Relaxed point defects in Ca6RuO8 (Fm-3m)

Each is one defect in a periodic cell, named by the atoms that it adds and removes. Nearby atoms may have rearranged, and its site needn't be the most stable one. Unless it was free, the lattice is the bulk crystal's, which may come from another functional.

One interstitial H atom (Ca24HO32Ru4, net moment 1 μB), relaxed in r2SCAN with the lattice free:
61
Lattice="0 9.4323 -0.0034 4.7239 4.7128 9.4281 18.8958 -0.0067 18.8596" pbc="T T T"
O 0.003 7.351 0.001
Ca 2.336 4.724 2.357
Ca 2.333 9.439 2.378
Ca 2.44 2.378 4.712
Ca 2.364 7.068 4.71
O 2.629 9.442 4.712
O 4.727 9.442 6.695
Ca 4.727 2.39 7.093
Ca 4.727 7.05 7.058
O 4.727 4.717 7.341
O 9.451 2.096 9.443
Ru 4.727 4.72 9.426
O 6.718 4.721 9.432
O 4.727 6.816 9.403
Ca 7.095 7.101 9.413
O 7.36 9.435 9.418
Ca 7.077 11.769 9.435
O 9.451 9.431 11.414
Ca 9.451 2.36 11.791
O 11.806 2.364 11.783
O 7.092 7.078 11.778
Ca 9.451 7.074 11.761
O 7.095 11.796 11.779
O 9.451 4.722 12.142
O 14.175 2.107 14.148
Ca 11.813 2.349 14.141
Ru 9.451 4.716 14.14
O 11.549 4.722 14.144
O 9.451 6.817 14.135
Ca 11.738 7.091 14.141
O 12.085 9.425 14.137
O 9.451 12.07 14.132
O 14.175 6.851 14.154
O 14.175 9.424 16.238
Ca 11.816 4.718 16.49
O 11.815 7.077 16.503
O 16.535 7.077 16.503
Ca 11.81 9.435 16.475
O 11.813 11.794 16.496
Ca 14.175 11.751 16.49
Ca 14.175 7.116 16.576
O 14.175 4.722 16.859
Ca 16.53 2.382 18.844
O 16.265 4.716 18.85
Ru 14.175 4.713 18.856
Ca 16.548 7.05 18.866
O 16.907 9.434 18.86
O 14.175 12.055 18.853
O 18.898 9.442 20.964
Ca 18.898 2.374 21.124
Ca 16.565 4.718 21.216
Ca 18.898 7.068 21.22
Ca 16.568 9.432 21.238
O 16.533 11.791 21.207
O 18.898 4.708 21.486
H 18.898 10.596 23.506
Ru 18.898 4.744 23.571
O 20.988 4.705 23.568
Ca 21.263 4.716 25.906
O 21.26 7.075 25.928
Ca 21.257 9.431 25.918

One O vacancy (Ca48O63Ru8), relaxed in r2SCAN:
119
Lattice="9.4548 0 9.3835 0 9.4548 9.3835 -9.4548 0 9.3835" pbc="T T T"
O 0.057 0 1.987
Ca 2.359 0 2.46
O -2.648 0 4.693
O 2.624 0 4.705
Ru 4.732 0 4.699
Ca -2.358 2.359 4.685
O 0.007 2.637 4.691
Ru 0.002 4.727 4.692
O -4.74 0 6.695
O 4.714 0 6.674
O 0.008 4.727 6.687
Ca -2.368 0 7.038
Ca 2.358 0 7.042
Ca -4.721 2.362 7.035
O -2.361 2.363 7.037
Ca -0.003 2.364 7.037
O 2.366 2.364 7.038
Ca -2.36 4.734 7.045
Ca 0.004 7.098 7.05
Ca 7.083 0 7.099
Ca 4.737 2.356 7.051
O -0.004 0 7.388
Ru -9.293 0 9.383
O -2.093 0 9.383
Ru -0.005 0 9.383
O 2.085 0 9.383
O 6.982 0 9.383
O -0.004 2.09 9.383
Ca 7.088 2.302 9.383
Ca -2.369 2.363 9.383
Ca 2.358 2.361 9.383
O -4.738 2.61 9.383
O 4.718 2.671 9.383
Ru -4.732 4.72 9.383
O -2.654 4.727 9.383
O 2.621 4.715 9.383
Ca 2.35 6.985 9.383
O 0.046 7.344 9.383
O -0.004 0 11.379
O -4.732 4.722 11.379
O 4.723 4.732 11.379
Ca -2.368 0 11.729
Ca 2.358 0 11.725
Ca 7.083 0 11.668
Ca -9.451 2.357 11.717
O -7.079 2.353 11.724
Ca -4.721 2.362 11.732
O -2.361 2.363 11.73
Ca -0.003 2.364 11.73
O 2.366 2.364 11.728
Ca 4.737 2.356 11.715
O 7.1 2.367 11.732
Ca -7.087 4.736 11.742
Ca -2.36 4.734 11.722
Ca 2.368 4.719 11.742
O -2.355 7.087 11.732
Ca 0.004 7.098 11.717
O 2.376 7.101 11.724
O -4.74 0 12.072
O 4.714 0 12.093
O 0.008 4.727 12.08
O -2.648 0 14.074
O 2.624 0 14.062
Ru 4.732 0 14.068
O -4.725 2.09 14.08
O 4.73 2.09 14.07
Ca -7.085 2.377 14.085
Ca -2.358 2.359 14.082
Ca 2.37 2.377 14.066
O 0.007 2.637 14.076
O -7.354 4.727 14.075
O -2.081 4.727 14.075
Ru 0.002 4.727 14.075
O 2.101 4.727 14.075
O 7.374 4.727 14.075
O 0.007 6.818 14.075
Ca -7.085 7.078 14.066
Ca -2.358 7.096 14.068
Ca 2.37 7.078 14.085
O -4.725 7.365 14.07
O 4.73 7.365 14.08
O 0.008 4.728 16.07
Ca 2.359 0 16.307
O -2.355 2.367 16.418
Ca 0.004 2.357 16.433
O 2.376 2.353 16.427
Ca -7.087 4.719 16.408
Ca -2.36 4.721 16.428
Ca 2.368 4.736 16.408
O -7.079 7.101 16.427
Ca -4.721 7.092 16.418
O -2.361 7.091 16.421
Ca -0.003 7.091 16.42
O 2.366 7.091 16.422
Ca 4.737 7.099 16.435
O 7.1 7.087 16.418
O 0.057 0 16.78
O -4.732 4.732 16.771
O 4.723 4.722 16.771
O 0.046 2.111 18.767
Ca 2.35 2.47 18.767
Ru -4.732 4.735 18.767
O -2.654 4.728 18.767
O 2.621 4.739 18.767
O -4.738 6.845 18.767
O 4.718 6.784 18.767
Ca -2.369 7.092 18.767
Ca 2.358 7.094 18.767
Ca 7.088 7.153 18.767
O -0.004 7.365 18.767
Ca -2.36 4.721 21.105
Ca -4.721 7.092 21.116
O -2.361 7.091 21.113
Ca -0.003 7.091 21.113
O 2.366 7.091 21.112
Ca 4.737 7.099 21.099
O 0.008 4.728 21.464
O 0.007 6.818 23.459
Ca -2.358 7.096 23.465

One Ru vacancy (Ca48O64Ru7, net moment 2.2 μB), relaxed in r2SCAN:
119
Lattice="9.4548 0 9.3835 0 9.4548 9.3835 -9.4548 0 9.3835" pbc="T T T"
Ca -2.282 0.001 2.271
Ca 2.255 0.001 2.271
Ca -0.014 2.263 2.259
O -0.014 0.001 2.514
O -2.692 0 4.718
O 2.663 0.001 4.718
Ru 4.713 0 4.692
Ca -2.365 2.32 4.672
Ca 2.338 2.32 4.672
O -0.014 2.732 4.71
O -4.72 0.001 6.674
O 4.692 0 6.674
O -0.014 4.708 6.674
Ca -2.387 0 7.035
Ca 2.359 0 7.034
Ca -4.764 2.334 7.046
Ca 4.736 2.334 7.046
O -2.372 2.365 7.045
Ca -0.014 2.368 7.043
O 2.343 2.365 7.045
Ca -2.352 4.752 7.057
Ca 2.323 4.752 7.058
O -0.014 0 7.394
O -6.911 0.001 9.384
O -2.104 0 9.384
Ru -0.014 0 9.384
O 2.075 0 9.384
O 6.886 0.001 9.384
O -0.014 2.091 9.384
Ca -2.364 2.343 9.384
Ca 2.336 2.343 9.384
Ca 7.175 2.259 9.384
O -4.725 2.748 9.384
O 4.696 2.748 9.384
O -2.758 4.709 9.384
O 2.73 4.709 9.384
Ru 4.713 4.728 9.384
O -0.014 6.897 9.384
Ca 2.252 7.197 9.384
O -0.014 0 11.374
O -4.742 4.728 11.389
O 4.713 4.728 11.389
Ca -0.014 7.193 11.643
Ca -2.387 0 11.733
Ca 2.359 0.001 11.733
Ca -4.764 2.334 11.722
Ca 4.736 2.334 11.721
O -7.081 2.392 11.747
O -2.372 2.365 11.723
Ca -0.014 2.368 11.724
O 2.343 2.364 11.723
O 7.053 2.392 11.747
Ca -2.352 4.752 11.71
Ca 2.323 4.752 11.71
O -2.402 7.064 11.747
O 2.374 7.064 11.747
Ca 4.69 7.122 11.722
O -4.72 0.001 12.094
O 4.692 0 12.093
O -0.014 4.708 12.094
O -2.691 0 14.05
O 2.664 0.001 14.05
Ru 4.713 0 14.075
O -4.741 2.074 14.075
O 4.713 2.073 14.075
Ca -2.366 2.32 14.095
Ca 2.337 2.32 14.095
O -0.014 2.732 14.057
O -7.452 4.728 14.075
O -2.031 4.728 14.075
Ru -0.014 4.728 14.075
O 2.002 4.728 14.075
O 7.424 4.728 14.075
Ru 9.441 4.728 14.075
O -0.014 6.724 14.094
Ca -2.365 7.135 14.056
Ca 2.337 7.136 14.056
O -4.742 7.382 14.075
O 4.713 7.381 14.076
O -0.014 4.748 16.057
O -0.014 0 16.253
O -2.402 2.392 16.404
O 2.374 2.392 16.404
Ca -2.352 4.704 16.441
Ca 2.323 4.704 16.441
O -7.081 7.064 16.404
Ca -4.764 7.122 16.429
O -2.372 7.091 16.428
Ca -0.014 7.088 16.426
O 2.343 7.091 16.428
Ca 4.736 7.122 16.429
O 7.053 7.064 16.404
Ca -2.282 0 16.496
Ca 2.255 0.001 16.497
Ca -0.014 2.263 16.508
Ca 9.441 7.193 16.508
O -4.742 4.728 16.762
O 4.713 4.728 16.762
Ca 2.252 2.259 18.767
O -0.014 2.559 18.767
O -2.758 4.746 18.767
O 2.73 4.747 18.767
Ru 4.713 4.728 18.767
O -4.725 6.708 18.767
O 4.696 6.708 18.767
Ca -2.364 7.113 18.767
Ca 2.336 7.113 18.767
Ca 7.175 7.197 18.767
O -0.014 7.364 18.767
Ca -2.352 4.704 21.093
Ca 2.323 4.704 21.093
O -2.372 7.091 21.106
Ca -0.014 7.088 21.108
O 2.343 7.091 21.106
Ca 4.736 7.122 21.105
O -0.014 4.748 21.477
O -0.014 6.724 23.44
Ca -2.366 7.136 23.479
Ca 2.337 7.135 23.479
